Relaxed structures from a DFT study of Ti(OMe)4 adsorbed on hydroxylated monoclinic ZrO2(-111), with 4.5 bridging OH per nm²

They can include metastable forms and reference structures, such as a clean host or a free molecule. Learned potentials proposed many of the starting structures, and made any amorphous part.

A slab (C4H24O82TiZr36), relaxed in r2SCAN+rVV10 with the first 45 atoms held:
147
Lattice="11.9703 0 0 -4.9808 11.1149 0 0 0 34" pbc="T T F"
H 0.136 2.003 5.001
H 6.455 5.707 5.001
H 0.808 9.414 5
H 7.439 2.711 5.131
H 1.79 6.416 5.131
H -3.862 10.115 5.135
O -0.314 2.757 5.399
O 6.005 6.461 5.4
O 0.357 10.167 5.4
O 7.946 3.331 5.665
O 2.297 7.037 5.664
O -3.355 10.739 5.665
O 10.665 0.424 6.316
O 5.014 4.129 6.315
O -0.636 7.834 6.316
O 4.149 0.677 6.63
O 8.146 0.699 6.563
Zr 9.684 2.355 6.648
O -1.501 4.382 6.631
O 2.496 4.404 6.561
Zr 4.033 6.059 6.648
O -3.155 8.109 6.562
O 4.819 8.087 6.63
Zr -1.617 9.764 6.647
Zr 3.741 2.632 7.046
Zr -1.91 6.337 7.046
Zr 4.411 10.042 7.046
Zr 6.226 0.108 7.101
Zr 0.575 3.813 7.1
Zr 6.894 7.518 7.101
O 1.75 2.014 7.175
O 8.07 5.719 7.178
O 2.42 9.424 7.178
Zr 0.501 0.4 7.405
Zr 6.821 4.106 7.405
Zr 1.17 7.811 7.405
O 5.89 2.14 7.743
O 0.24 5.845 7.743
O 6.559 9.55 7.743
O -0.659 2.231 8.026
O 5.661 5.936 8.027
O 0.011 9.641 8.027
O 8.57 3.07 8.241
O 2.919 6.775 8.241
O -2.731 10.48 8.24
O 3.798 3.004 8.982
O -1.864 6.705 8.988
O 4.467 10.431 8.995
O 6.693 0.191 9.321
O 1.022 3.898 9.304
O 7.351 7.594 9.333
O 0.24 0.317 9.545
O 6.574 4.018 9.544
O 0.913 7.729 9.544
Zr 5.569 2.023 9.839
Zr -0.095 5.736 9.839
Zr 6.212 9.453 9.88
O 4.249 0.47 10.029
O 4.915 7.872 10.03
O -1.409 4.17 10.059
Zr -0.267 2.334 10.16
Zr 6.041 6.035 10.163
Zr 0.39 9.753 10.16
Zr 8.621 3.539 10.282
Zr 2.967 7.254 10.254
Zr -2.685 10.967 10.257
O 9.747 1.733 10.442
O 4.087 5.434 10.387
O -1.569 9.138 10.401
Zr 8.457 0.148 10.61
Zr 2.774 3.868 10.566
Zr -2.883 7.576 10.586
O 1.791 1.878 10.864
O 8.104 5.545 10.927
O 2.459 9.288 10.895
O 7.297 1.986 11.119
O 1.638 5.689 11.095
O -4.002 9.415 11.117
O 4.579 2.952 11.415
O -1.105 6.622 11.427
O 5.219 10.307 11.477
O -0.209 2.808 12.179
O 6.089 6.487 12.193
O 0.425 10.195 12.177
O 3.309 7.295 12.373
O -2.335 11.07 12.397
O 8.937 3.607 12.534
O 8.161 0.078 12.739
O 2.461 3.753 12.659
O -3.229 7.469 12.682
Zr 1.522 1.781 13.031
Zr 2.161 9.173 13.007
Zr 7.83 5.484 13.065
O 0.241 0.18 13.325
Zr 2.143 5.779 13.325
O 0.941 7.598 13.327
Zr -3.567 9.497 13.337
Zr 7.692 2.028 13.358
Zr 4.569 3.24 13.362
Zr -1.07 7.01 13.358
Zr 5.255 10.648 13.525
O 5.73 1.439 13.62
O 6.611 3.852 13.569
Zr -1.202 3.683 13.764
O 0.176 5.247 13.766
O 4.188 5.203 13.816
Zr 4.96 7.231 13.759
O -1.479 8.941 13.791
O 6.474 8.88 13.803
Zr -0.705 10.954 13.764
O 3.959 9.084 14.004
O 9.821 1.639 14.117
O 3.316 1.765 14.131
O -2.33 5.513 14.082
O 0.545 2.709 14.654
O 1.096 10.062 14.75
O 6.669 6.315 14.785
O 3.004 6.818 15.044
O -2.652 10.548 15.039
H 1.653 10.763 15.121
H 6.405 5.53 15.278
H 1.884 0.186 15.443
H 2.529 7.575 15.405
O 7.76 1.636 15.475
H 0.361 2.274 15.522
O 5.019 10.777 15.739
O 10.042 3.486 15.822
H 7.003 1.794 16.042
Ti 9.762 1.561 16.141
H 5.475 8.886 16.419
H 3.76 9.346 16.534
H -1.928 5.386 16.596
C 4.786 9.709 16.638
O -0.433 1.597 16.797
C -1.546 4.394 16.846
H -0.455 4.428 16.931
H -4.668 10.806 17.118
C 0.204 0.66 17.622
H 4.948 10.039 17.667
O 9.024 1.418 17.803
H 10.011 4.069 17.803
H 7.264 0.34 17.929
H 1.201 1.024 17.894
C 7.79 1.176 18.408
H 7.148 2.066 18.362
H 11.601 0.506 18.545
H 7.935 0.926 19.463

A slab (C4H24O82TiZr36), relaxed in r2SCAN+rVV10 with the first 45 atoms held:
147
Lattice="11.9703 0 0 -4.9808 11.1149 0 0 0 34" pbc="T T F"
H 0.136 2.003 5.001
H 6.455 5.707 5.001
H 0.808 9.414 5
H 7.439 2.711 5.131
H 1.79 6.416 5.131
H -3.862 10.115 5.135
O -0.314 2.757 5.399
O 6.005 6.461 5.4
O 0.357 10.167 5.4
O 7.946 3.331 5.665
O 2.297 7.037 5.664
O -3.355 10.739 5.665
O 10.665 0.424 6.316
O 5.014 4.129 6.315
O -0.636 7.834 6.316
O 4.149 0.677 6.63
O 8.146 0.699 6.563
Zr 9.684 2.355 6.648
O -1.501 4.382 6.631
O 2.496 4.404 6.561
Zr 4.033 6.059 6.648
O -3.155 8.109 6.562
O 4.819 8.087 6.63
Zr -1.617 9.764 6.647
Zr 3.741 2.632 7.046
Zr -1.91 6.337 7.046
Zr 4.411 10.042 7.046
Zr 6.226 0.108 7.101
Zr 0.575 3.813 7.1
Zr 6.894 7.518 7.101
O 1.75 2.014 7.175
O 8.07 5.719 7.178
O 2.42 9.424 7.178
Zr 0.501 0.4 7.405
Zr 6.821 4.106 7.405
Zr 1.17 7.811 7.405
O 5.89 2.14 7.743
O 0.24 5.845 7.743
O 6.559 9.55 7.743
O -0.659 2.231 8.026
O 5.661 5.936 8.027
O 0.011 9.641 8.027
O 8.57 3.07 8.241
O 2.919 6.775 8.241
O -2.731 10.48 8.24
O 3.801 3.011 8.98
O -1.859 6.711 8.987
O 4.467 10.435 8.993
O 6.695 0.191 9.321
O 1.025 3.9 9.304
O 7.351 7.596 9.33
O 0.24 0.317 9.544
O 6.572 4.018 9.545
O 0.913 7.73 9.546
Zr 5.571 2.025 9.84
Zr -0.094 5.737 9.841
Zr 6.212 9.453 9.876
O 4.25 0.468 10.017
O -1.408 4.17 10.049
O 4.914 7.87 10.018
Zr -0.266 2.335 10.162
Zr 6.04 6.037 10.164
Zr 0.392 9.756 10.163
Zr 8.625 3.54 10.28
Zr 2.968 7.257 10.254
Zr -2.682 10.97 10.253
O 9.752 1.732 10.45
O 4.09 5.432 10.396
O -1.563 9.139 10.409
Zr 8.458 0.147 10.611
Zr 2.774 3.866 10.566
Zr -2.881 7.578 10.58
O 1.794 1.878 10.857
O 8.107 5.551 10.915
O 2.457 9.291 10.898
O 7.306 1.988 11.111
O 1.641 5.692 11.094
O -4 9.415 11.108
O 4.56 2.92 11.418
O -1.113 6.613 11.433
O 5.209 10.289 11.474
O -0.196 2.822 12.177
O 6.089 6.509 12.193
O 0.436 10.22 12.183
O 3.312 7.308 12.372
O -2.322 11.076 12.392
O 8.979 3.627 12.534
O 2.459 3.756 12.664
O -3.221 7.477 12.679
O 8.159 0.081 12.75
Zr 1.532 1.779 13.025
Zr 7.833 5.486 13.043
Zr 2.173 9.176 13.012
O 0.233 0.184 13.263
Zr 2.142 5.788 13.313
O 0.935 7.606 13.304
Zr -3.565 9.511 13.32
Zr 7.703 2.051 13.351
Zr 4.575 3.249 13.361
O 6.595 3.872 13.392
Zr -1.076 7.019 13.363
Zr 5.258 10.657 13.521
O 5.761 1.45 13.677
O 0.173 5.256 13.749
Zr -1.181 3.698 13.769
O 4.19 5.215 13.793
Zr 4.959 7.22 13.772
O -1.479 8.953 13.799
Zr -0.696 10.963 13.766
O 6.498 8.897 13.859
O 3.973 9.078 14.021
O 9.802 1.624 14.113
O 3.325 1.761 14.122
O -2.352 5.529 14.13
O 0.526 2.668 14.649
O 6.705 6.304 14.777
O 1.079 10.033 14.758
O 2.998 6.82 15.036
O -2.703 10.55 15.033
H 1.615 10.698 15.206
H 7.206 6.976 15.252
H 2.532 7.576 15.411
H 1.808 0.158 15.468
H 0.33 2.229 15.512
O 7.8 2.174 15.491
O 5.064 10.847 15.712
O 10.168 3.578 15.873
H 6.571 3.788 15.904
H 9.488 4.255 15.963
Ti 9.752 1.625 16.13
H 5.886 2.19 16.291
C 6.805 2.79 16.291
H 4.944 8.95 16.492
H 6.556 9.716 16.575
C 5.479 9.891 16.665
O -0.461 1.598 16.831
H 7.157 2.887 17.319
H 7.163 0.288 17.456
O 8.955 1.29 17.732
H -0.023 3.424 17.703
H 5.269 10.245 17.676
C -0.028 2.354 17.939
C 7.882 0.555 18.241
H 0.985 2.046 18.213
H 3.259 10.744 18.703
H -0.693 2.186 18.794
H 7.352 1.134 19.004

A slab (C4H24O82TiZr36), relaxed in r2SCAN+rVV10 with the first 45 atoms held:
147
Lattice="11.9703 0 0 -4.9808 11.1149 0 0 0 34" pbc="T T F"
H 0.136 2.003 5.001
H 6.455 5.707 5.001
H 0.808 9.414 5
H 7.439 2.711 5.131
H 1.79 6.416 5.131
H -3.862 10.115 5.135
O -0.314 2.757 5.399
O 6.005 6.461 5.4
O 0.357 10.167 5.4
O 7.946 3.331 5.665
O 2.297 7.037 5.664
O -3.355 10.739 5.665
O 10.665 0.424 6.316
O 5.014 4.129 6.315
O -0.636 7.834 6.316
O 4.149 0.677 6.63
O 8.146 0.699 6.563
Zr 9.684 2.355 6.648
O -1.501 4.382 6.631
O 2.496 4.404 6.561
Zr 4.033 6.059 6.648
O -3.155 8.109 6.562
O 4.819 8.087 6.63
Zr -1.617 9.764 6.647
Zr 3.741 2.632 7.046
Zr -1.91 6.337 7.046
Zr 4.411 10.042 7.046
Zr 6.226 0.108 7.101
Zr 0.575 3.813 7.1
Zr 6.894 7.518 7.101
O 1.75 2.014 7.175
O 8.07 5.719 7.178
O 2.42 9.424 7.178
Zr 0.501 0.4 7.405
Zr 6.821 4.106 7.405
Zr 1.17 7.811 7.405
O 5.89 2.14 7.743
O 0.24 5.845 7.743
O 6.559 9.55 7.743
O -0.659 2.231 8.026
O 5.661 5.936 8.027
O 0.011 9.641 8.027
O 8.57 3.07 8.241
O 2.919 6.775 8.241
O -2.731 10.48 8.24
O 3.801 3.011 8.98
O -1.86 6.711 8.987
O 4.467 10.436 8.993
O 6.694 0.191 9.321
O 1.024 3.899 9.304
O 7.351 7.596 9.33
O 0.24 0.317 9.544
O 6.572 4.018 9.545
O 0.913 7.73 9.546
Zr 5.571 2.025 9.84
Zr -0.094 5.737 9.841
Zr 6.211 9.453 9.877
O 4.25 0.468 10.017
O -1.408 4.17 10.049
O 4.913 7.87 10.018
Zr -0.266 2.335 10.163
Zr 6.039 6.037 10.164
Zr 0.392 9.756 10.163
Zr 8.625 3.54 10.28
Zr 2.968 7.257 10.254
Zr -2.683 10.97 10.253
O 9.752 1.732 10.45
O 4.089 5.432 10.396
O -1.563 9.139 10.409
Zr 8.457 0.147 10.611
Zr 2.774 3.865 10.566
Zr -2.882 7.578 10.58
O 1.794 1.878 10.858
O 8.107 5.551 10.914
O 2.457 9.291 10.898
O 7.305 1.988 11.111
O 1.64 5.691 11.094
O -4.001 9.415 11.108
O 4.559 2.92 11.418
O -1.113 6.612 11.433
O 5.208 10.289 11.474
O -0.196 2.822 12.177
O 6.089 6.509 12.193
O 0.435 10.22 12.183
O 3.311 7.308 12.372
O -2.323 11.076 12.392
O 8.978 3.627 12.533
O 2.459 3.756 12.664
O -3.221 7.477 12.679
O 8.159 0.081 12.75
Zr 1.53 1.778 13.026
Zr 7.832 5.486 13.043
Zr 2.172 9.176 13.012
O 0.232 0.183 13.261
Zr 2.141 5.788 13.313
O 0.935 7.606 13.303
Zr -3.565 9.511 13.319
Zr 7.702 2.052 13.351
Zr 4.574 3.249 13.361
O 6.595 3.873 13.391
Zr -1.077 7.019 13.363
Zr 5.257 10.657 13.521
O 5.76 1.45 13.676
O 0.172 5.256 13.749
Zr -1.183 3.698 13.769
O 4.189 5.215 13.794
Zr 4.958 7.22 13.772
O -1.48 8.953 13.798
Zr -0.697 10.963 13.766
O 6.497 8.897 13.86
O 3.972 9.077 14.02
O 9.801 1.625 14.112
O 3.325 1.761 14.122
O -2.353 5.529 14.13
O 0.524 2.667 14.651
O 6.704 6.304 14.777
O 1.079 10.033 14.757
O 2.995 6.819 15.036
O -2.705 10.55 15.033
H 1.615 10.7 15.204
H 7.205 6.976 15.251
H 2.528 7.575 15.411
H 1.806 0.156 15.468
H 0.328 2.231 15.515
O 7.798 2.175 15.49
O 5.06 10.847 15.71
O 10.164 3.579 15.872
H 6.571 3.792 15.903
H 9.484 4.256 15.961
Ti 9.749 1.625 16.13
H 5.885 2.195 16.292
C 6.804 2.794 16.291
H 4.843 8.974 16.524
H 6.502 9.632 16.539
C 5.443 9.88 16.665
O -0.467 1.603 16.836
H 7.158 2.892 17.318
H 7.162 0.278 17.431
O 8.948 1.286 17.729
H -0.051 3.431 17.715
H 5.292 10.263 17.675
C -0.044 2.36 17.947
C 7.87 0.548 18.225
H 0.974 2.063 18.22
H 3.244 10.738 18.693
H -0.706 2.181 18.801
H 7.329 1.127 18.98

A slab (C4H24O82TiZr36), relaxed in r2SCAN+rVV10 with the first 45 atoms held:
147
Lattice="11.9703 0 0 -4.9808 11.1149 0 0 0 34" pbc="T T F"
H 0.136 2.003 5.001
H 6.455 5.707 5.001
H 0.808 9.414 5
H 7.439 2.711 5.131
H 1.79 6.416 5.131
H -3.862 10.115 5.135
O -0.314 2.757 5.399
O 6.005 6.461 5.4
O 0.357 10.167 5.4
O 7.946 3.331 5.665
O 2.297 7.037 5.664
O -3.355 10.739 5.665
O 10.665 0.424 6.316
O 5.014 4.129 6.315
O -0.636 7.834 6.316
O 4.149 0.677 6.63
O 8.146 0.699 6.563
Zr 9.684 2.355 6.648
O -1.501 4.382 6.631
O 2.496 4.404 6.561
Zr 4.033 6.059 6.648
O -3.155 8.109 6.562
O 4.819 8.087 6.63
Zr -1.617 9.764 6.647
Zr 3.741 2.632 7.046
Zr -1.91 6.337 7.046
Zr 4.411 10.042 7.046
Zr 6.226 0.108 7.101
Zr 0.575 3.813 7.1
Zr 6.894 7.518 7.101
O 1.75 2.014 7.175
O 8.07 5.719 7.178
O 2.42 9.424 7.178
Zr 0.501 0.4 7.405
Zr 6.821 4.106 7.405
Zr 1.17 7.811 7.405
O 5.89 2.14 7.743
O 0.24 5.845 7.743
O 6.559 9.55 7.743
O -0.659 2.231 8.026
O 5.661 5.936 8.027
O 0.011 9.641 8.027
O 8.57 3.07 8.241
O 2.919 6.775 8.241
O -2.731 10.48 8.24
O 3.799 3.006 8.981
O -1.864 6.707 8.987
O 4.468 10.431 8.995
O 6.695 0.191 9.321
O 1.022 3.898 9.303
O 7.351 7.594 9.334
O 0.24 0.318 9.544
O 6.573 4.017 9.545
O 0.913 7.73 9.545
Zr 5.57 2.024 9.841
Zr -0.095 5.736 9.838
Zr 6.213 9.453 9.879
O 4.25 0.469 10.022
O 4.917 7.87 10.029
O -1.41 4.169 10.055
Zr -0.267 2.335 10.162
Zr 6.041 6.035 10.166
Zr 0.391 9.754 10.161
Zr 8.623 3.538 10.282
Zr 2.968 7.255 10.254
Zr -2.683 10.97 10.254
O 9.75 1.731 10.445
O 4.088 5.433 10.389
O -1.567 9.139 10.405
Zr 8.459 0.146 10.611
Zr 2.774 3.868 10.564
Zr -2.883 7.575 10.585
O 1.791 1.88 10.861
O 8.105 5.544 10.928
O 2.46 9.29 10.894
O 7.3 1.983 11.117
O 1.637 5.69 11.093
O -4 9.418 11.114
O 4.57 2.94 11.416
O -1.108 6.619 11.425
O 5.22 10.297 11.48
O -0.204 2.819 12.179
O 6.082 6.483 12.2
O 0.432 10.203 12.178
O 3.307 7.3 12.371
O -2.323 11.079 12.393
O 8.955 3.603 12.538
O 8.164 0.077 12.743
O 2.459 3.757 12.659
O -3.227 7.477 12.68
Zr 1.527 1.789 13.029
Zr 2.17 9.173 13.006
Zr 7.826 5.472 13.064
O 0.244 0.187 13.294
Zr 2.136 5.784 13.317
O 0.938 7.604 13.313
Zr -3.557 9.51 13.32
Zr 7.693 2.028 13.355
Zr 4.571 3.248 13.363
Zr -1.073 7.016 13.354
O 6.603 3.852 13.489
Zr 5.268 10.651 13.529
O 5.734 1.444 13.633
Zr -1.202 3.688 13.767
O 4.183 5.215 13.799
O 0.17 5.254 13.767
Zr 4.956 7.213 13.772
O -1.479 8.947 13.797
Zr -0.698 10.961 13.765
O 6.503 8.896 13.861
O 3.977 9.074 14
O 9.829 1.631 14.12
O 3.318 1.77 14.132
O -2.339 5.526 14.091
O 0.544 2.707 14.654
O 6.703 6.32 14.779
O 1.103 10.061 14.75
O 2.989 6.82 15.039
O -2.663 10.555 15.036
H 1.654 10.763 15.127
H 7.208 6.997 15.241
H 1.874 0.195 15.438
H 2.51 7.573 15.402
O 7.767 1.66 15.473
H 0.365 2.288 15.531
O 5.044 10.777 15.738
O 10.034 3.489 15.82
H 7.015 1.845 16.041
Ti 9.764 1.562 16.141
H 5.608 8.92 16.426
H 3.869 9.272 16.523
H -1.897 5.399 16.567
C 4.869 9.701 16.637
O -0.438 1.63 16.819
C -1.579 4.394 16.854
H -0.496 4.379 17.012
H -4.621 10.873 17.205
C 0.198 0.732 17.686
H 5.002 10.039 17.667
H 7.332 0.163 17.816
O 9.022 1.355 17.795
H 9.899 4.107 17.786
H 1.171 1.136 17.987
C 7.803 0.987 18.367
H 7.107 1.836 18.388
H 11.565 0.576 18.588
H 7.96 0.662 19.4

The free adsorbate (C4H12O4Ti), relaxed in r2SCAN+rVV10:
21
C4H12O4Ti
Ti -0.086 0.044 -0.358
C 2.509 -0.561 1.113
O 1.647 -0.155 0.088
H 3.108 -1.415 0.785
H 3.189 0.256 1.374
H 1.947 -0.849 2.008
C -2.111 0.045 1.934
O -1.055 -0.352 1.106
H -1.798 0.006 2.981
H -2.965 -0.627 1.803
H -2.432 1.066 1.703
C 0.179 2.993 -1.034
O -0.413 1.73 -0.901
H -0.326 3.715 -0.385
H 0.091 3.337 -2.069
H 1.241 2.965 -0.765
C -0.543 -2.489 -1.879
O -0.532 -1.1 -1.692
H -1.085 -2.727 -2.799
H -1.039 -2.999 -1.045
H 0.476 -2.88 -1.968
